Relaxed structures: amorphous Al76Hf19La5 oxide

A learned potential made each cell by melting and quenching, and DFT then relaxed it at 0 K.

A cell of the glass, with its volume free (Al30Hf8La2O64), relaxed in r2SCAN+rVV10:
104
Lattice="10.6929 0 0 0 10.6929 0 0 0 10.6929" pbc="T T T"
O 0.469 0.276 0.069
Al 9.309 0.928 0.091
O 3.339 5.367 0.171
Hf 6.588 10.623 0.254
Al 10.045 4.045 0.548
Hf 0.005 6.964 0.465
O 1.76 3.366 0.646
O 8.264 4.271 0.583
O 5.07 1.373 0.744
O 10.103 2.344 0.791
O 8.555 6.957 0.806
Al 1.116 1.776 1.13
La 4.396 7.474 1.066
O 2.67 0.864 1.19
O 8.506 10.427 1.166
O 1.842 6.962 1.316
Al 7.774 5.625 1.612
O 5.68 9.414 1.606
O 0.031 5.209 1.704
O 6.101 5.982 1.737
O 10.596 8.684 1.71
Hf 1.661 9.816 1.688
O 4.121 3.565 1.845
Hf 2.18 4.943 1.939
Al 5.169 2.103 2.41
Al 9.097 9.322 2.357
O 0.679 0.87 2.663
O 6.481 3.378 2.659
Al 5.28 4.76 2.668
O 3.822 5.849 2.868
O 2.869 8.983 2.976
O 7.643 8.536 3.078
O 6.243 0.837 3.174
Al 6.361 9.797 3.164
O 8.288 5.587 3.362
O 1.825 3.808 3.675
Al 10.098 1.293 3.845
O 9.353 10.342 3.785
O 9.293 2.858 3.884
O 4.304 2.07 4.073
Al 8.104 7.187 4.123
Hf 7.533 3.688 4.348
O 5.619 5.028 4.439
O 2.007 6.468 4.477
Al 2.527 8.155 4.489
O 9.725 7.668 4.557
Al 3.894 5.857 4.661
Al 2.998 3.042 4.771
La 0.091 5.324 4.81
O 5.792 9.816 4.832
Al 5.504 1.019 4.981
O 4.14 7.584 5.143
O 1.418 9.089 5.426
Hf 10.236 9.455 5.434
O 6.904 2.128 5.526
O 7.015 7.291 5.508
O 10.509 0.917 5.559
O 3.461 4.506 5.742
Al 5.6 8.336 5.703
O 8.151 4.802 6.041
O 2.349 2.093 6.089
O 4.635 0.772 6.56
Al 0.652 2.059 6.597
O 10.612 3.631 6.71
Al 7.09 6.002 6.746
O 10.485 6.366 7.091
O 9.276 9.122 7.169
Al 6.855 2.269 7.334
Al 4.376 4.431 7.261
O 5.402 5.938 7.313
O 5.656 8.664 7.418
Al 3.03 1.103 7.509
O 5.398 3.128 7.51
O 6.923 0.495 7.746
Hf 9.461 4.773 7.927
Al 5.192 10.349 7.863
O 1.22 1.233 8.029
O 3.318 10.044 7.963
Al 10.589 7.759 8.173
Al 8.263 10.132 8.243
O 7.947 6.309 8.276
O 8.004 3.263 8.405
O 0.921 9.217 8.371
Al 5.307 7.282 8.487
O 3.18 4.486 8.552
O 3.612 7.366 8.885
Al 2.55 8.805 8.947
Al 0.426 0.075 9.005
O 9.435 0.501 8.999
O 3.467 1.684 9.252
Al 2.629 5.93 9.352
O 1.242 6.991 9.377
O 9.64 7.856 9.602
O 7.536 9.299 9.594
O 5.113 10.278 9.647
O 10.317 4.894 9.726
Al 7.885 7.498 9.837
O 6.104 7.209 9.995
Al 7.328 3.306 10.106
O 5.725 3.873 10.158
Hf 3.906 3.375 10.397
Al 3.752 0.411 10.519
O 7.635 1.632 10.532
O 2.796 9.41 10.636

A cell of the glass, with its volume free (Al30Hf8La2O64), relaxed in r2SCAN+rVV10:
104
Lattice="10.6484 0 0 0 10.6484 0 0 0 10.6484" pbc="T T T"
O 1.945 2.179 0.094
O 5.858 6.501 0.069
O 3.076 4.482 0.208
O 4.835 9.876 0.709
O 0.65 7.5 0.812
O 8.977 1.855 0.947
Al 7.573 6.7 0.853
Al 1.532 0.655 1.045
Al 1.698 3.645 1.092
O 5.577 3.543 1.286
O 0.121 4.299 1.331
Hf 4.746 7.99 1.281
O 1.95 9.587 1.324
O 6.722 8.16 1.616
Al 8.195 9.328 1.642
Hf 8.972 3.765 1.683
La 5.424 1.173 1.866
O 3.758 6.288 1.93
O 8.954 7.661 1.902
Al 4.141 4.489 1.996
O 7.811 5.419 2.149
O 3.186 0.765 2.243
O 9.86 9.876 2.278
Al 9.582 0.993 2.431
Al 0.037 8.211 2.388
O 0.723 1.432 2.474
O 2.78 3.357 2.458
O 7.624 0.168 2.602
Al 2.634 9.657 3.021
O 4.057 8.515 3.156
O 8.977 2.508 3.295
Al 2.277 1.781 3.451
O 1.389 8.488 3.549
O 4.655 4.977 3.616
Al 3.864 6.65 3.71
Hf 8.236 6.767 3.671
O 10.172 7.089 3.944
O 7.474 8.567 4.155
Al 7.48 10.417 4.324
O 2.477 0.127 4.434
O 5.615 10.438 4.589
O 4.547 2.453 4.734
O 1.784 2.698 4.877
Al 8.369 2.973 4.924
Al 5.313 4.122 4.937
O 7.022 4.088 4.934
O 2.525 6.549 4.941
O 9.681 4.406 4.975
O 5.144 7.062 4.981
Al 0.954 7.452 5.019
O 7.345 1.452 5.136
Al 5.291 8.829 5.309
Al 5.64 1.321 5.505
O 8.875 10.07 5.453
Al 0.3 3.306 5.573
O 8.171 6.707 5.683
O 9.708 2.113 5.942
Al 8.142 8.477 5.974
Al 2.385 10.031 6.018
O 1.035 8.868 6.24
O 3.731 8.862 6.219
O 4.223 4.579 6.294
Al 9.29 5.551 6.303
Hf 3.113 2.788 6.507
O 0.223 6.404 6.532
Hf 3.89 6.651 6.564
O 6.542 8.874 6.559
Al 9.139 0.647 6.689
O 1.252 3.93 6.906
O 2.249 0.863 6.991
O 5.171 1.751 7.131
O 8.993 8.395 7.535
O 8.745 4.599 7.6
Al 10.637 8.921 7.67
Al 1.076 5.453 7.772
O 10.394 0.067 7.889
O 7.883 0.664 7.923
O 2.676 6.041 8.135
O 5.172 6.823 8.088
Al 6.211 1.108 8.425
O 2.741 2.784 8.48
Hf 1.267 1.287 8.834
La 6.969 8.374 8.81
O 5.466 10.203 8.761
O 10.16 2.512 9.033
Al 9.411 4.13 9.089
O 0.643 8.149 9.099
O 0.103 5.368 9.273
O 5.077 4.083 9.361
O 2.467 10.255 9.517
Hf 4.193 5.976 9.599
Hf 8.955 0.877 9.807
O 6.98 1.952 9.808
Al 3.655 3.015 9.923
Al 4.171 10.5 9.858
O 8.594 6.933 10.091
Al 10.346 6.939 10.08
O 4.478 1.535 10.273
Al 6.453 3.557 10.334
O 3.4 7.758 10.324
O 0.222 0.358 10.439
O 8.151 4.19 10.429
Al 1.797 8.653 10.448
O 8.139 9.864 10.574

A cell of the glass, with its volume free (Al30Hf7La2O62), relaxed in r2SCAN+rVV10:
101
Lattice="10.3415 0 0 0 10.3415 0 0 0 10.3415" pbc="T T T"
O 2.069 7.447 0.315
Hf 6.836 3.821 0.367
O 7.865 6.766 0.41
O 6.587 10.319 0.503
Al 3.8 1.843 0.913
Al 4.484 6.264 0.887
O 0.208 2.35 0.994
Al 9.393 5.813 0.998
O 1.013 9.834 0.969
Al 2.598 9.094 1.052
O 5.516 2.309 1.185
O 5.4 7.763 1.319
Al 5.265 9.53 1.297
O 5.845 5.255 1.389
O 10.209 7.456 1.517
O 0.603 4.998 1.603
Al 0.236 0.804 1.831
O 2.85 3.015 1.757
O 3.676 0.241 1.884
O 3.252 5.701 1.993
Al 1.595 6.56 1.994
Al 6.933 6.666 2.018
O 8.975 0.127 2.108
Hf 7.241 1.231 2.125
O 7.919 3.103 2.102
Al 1.042 3.334 2.273
O 8.354 5.598 2.491
O 2.622 8.179 2.533
Al 9.378 8.718 2.486
O 7.731 8.186 2.703
Al 3.38 4.227 2.926
O 5.814 10.162 2.934
O 0.746 1.624 3.312
Al 8.29 4.169 3.459
Al 4.053 0.219 3.754
O 1.904 3.958 3.79
O 1.251 6.525 3.804
O 5.985 6.678 3.808
O 0.054 8.939 3.894
O 7.041 1.824 4.114
O 4.611 4.278 4.148
Hf 6.514 8.655 4.203
O 9.695 3.71 4.379
Hf 2.25 8.243 4.454
O 4.364 8.914 4.501
O 2.407 10.288 4.512
O 4.468 1.605 4.736
Al 5.734 2.946 4.712
O 7.148 4.236 4.823
Al 4.882 5.862 4.944
Al 1.102 0.984 4.953
Al 0.901 3.882 5.186
Al 0.264 6.442 5.231
O 8.91 6.812 5.224
O 7.973 9.584 5.184
Al 9.595 8.829 5.52
O 3.6 6.949 5.651
O 0.902 7.906 6.048
O 10.275 0.172 6.066
La 8.422 2.118 6.051
O 1.187 2.411 6.08
O 6.363 7.713 6.16
Al 4.666 8.417 6.244
O 0.897 5.229 6.298
Hf 7.551 5.746 6.299
O 5.667 9.991 6.281
O 5.714 2.709 6.544
O 5.512 5.345 6.54
Al 4.801 1.165 6.596
Al 7.215 9.261 6.98
O 8.669 4.163 7.121
O 3.111 0.95 7.231
O 8.879 8.545 7.221
Al 5.022 4.023 7.602
O 7.887 0.449 7.82
O 3.269 3.974 7.793
O 3.917 8.653 7.822
Hf 1.919 2.539 8.095
La 2.149 6.59 8.107
Hf 10.04 9.959 8.144
O 8.054 6.243 8.159
O 5.292 0.863 8.513
Al 9.44 5.082 8.539
Al 3.671 0.118 8.734
O 0.086 1.491 8.71
O 6.591 8.527 8.701
O 1.288 8.937 8.717
O 0.517 3.89 8.788
O 5.897 3.933 9.061
Al 8.089 7.651 9.242
Al 4.96 8.063 9.167
Al 6.892 0.767 9.276
O 10.308 6.506 9.345
O 4.327 6.477 9.482
O 2.944 1.501 9.726
Al 9.695 2.736 9.84
O 9.21 8.969 9.758
O 7.952 2.016 10.036
O 8.829 4.389 10.157
Al 0.436 8.148 10.206
O 4.044 9.324 10.192

A cell of the glass, with its volume free (Al30Hf8La2O64), relaxed in r2SCAN+rVV10:
104
Lattice="10.6122 0 0 0 10.6122 0 0 0 10.6122" pbc="T T T"
O 4.44 8.9 0.231
O 0.582 2.432 0.26
O 5.977 7.144 0.509
O 7.862 5.308 0.661
O 7.45 10.229 0.702
Al 9.229 6.439 0.8
Al 0.58 4.05 0.859
Al 3.294 5.838 1.139
O 9.13 8.209 1.098
Al 8.152 3.609 1.273
O 4.799 4.941 1.421
O 5.402 1.074 1.518
Al 6.391 5.756 1.525
O 1.965 4.785 1.698
O 2.842 10.421 1.719
Al 5.073 8.068 1.763
O 9.786 3.861 1.944
O 3.323 7.438 2.02
La 10.472 0.818 2.141
O 7.803 1.91 2.068
Al 3.887 1.116 2.418
Al 2.349 8.857 2.529
Hf 6.95 0.031 2.597
O 3.639 2.824 2.605
O 6.87 4.131 2.577
O 9.446 6.251 2.637
O 0.638 8.965 2.633
Al 4.989 3.977 2.94
O 6.082 6.887 2.872
O 5.387 9.353 3.024
O 8.789 10.07 3.074
Hf 9.487 8.197 3.27
O 0.894 2.415 3.522
Al 9.673 4.713 3.565
Hf 2.196 3.855 3.675
Al 7.332 2.714 3.75
O 3.907 5.128 3.865
O 4.155 0.769 4.147
O 9.04 2.991 4.198
O 2.683 9.119 4.252
O 7.028 1.029 4.407
O 0.726 5.105 4.361
O 5.668 3.16 4.469
Al 6.335 7.268 4.544
Al 4.387 9.631 4.555
O 7.934 7.962 4.657
O 0.504 0.378 4.883
Al 10.385 1.968 5.09
O 9.063 5.241 5.217
O 4.836 7.94 5.248
O 10.353 8.374 5.248
Al 1.186 9.45 5.235
O 6.297 5.758 5.503
O 3.037 3.394 5.562
Hf 4.371 5.134 5.811
Hf 4.686 1.86 5.857
Al 7.674 0.734 6.006
Al 0.007 4.864 5.985
O 0.524 3.185 6.189
O 9.142 1.509 6.335
O 4.603 10.136 6.296
Al 7.801 5.426 6.367
Al 8.897 8.444 6.353
O 7.62 9.694 6.545
Al 3.759 8.305 6.711
O 2.052 8.986 6.767
O 6.298 1.336 6.952
O 3.369 6.486 6.957
O 5.084 3.814 7.058
O 8.132 6.994 7.106
Al 1.981 2.873 7.267
O 3.443 1.812 7.496
O 10.284 5.174 7.637
O 7.664 4.266 7.683
Hf 6.049 9.998 7.914
O 9.954 9.014 8.026
O 4.639 8.435 8.225
O 0.931 1.767 8.255
O 2.325 4.275 8.283
Al 1.12 8.895 8.287
La 9.371 2.572 8.365
Al 6.069 4.239 8.451
Al 2.633 5.947 8.511
Al 7.465 6.94 8.725
O 1.285 7.14 8.702
O 5.972 6.007 8.802
O 7.738 0.461 8.97
Al 10.441 6.205 8.978
Al 4.092 1.98 9.109
O 7.026 8.596 9.064
O 5.025 0.431 9.393
O 1.975 9.907 9.479
O 5.47 2.986 9.566
O 8.996 7.018 9.591
Al 4.935 7.477 9.724
Al 1.198 1.052 9.827
O 3.5 6.323 10.013
Hf 8.82 9.382 9.97
O 2.943 1.439 10.309
O 8.039 2.841 10.31
O 10.29 0.094 10.4
Hf 6.693 1.363 10.466
Al 3.459 10.284 10.465
O 10.593 5.449 10.572
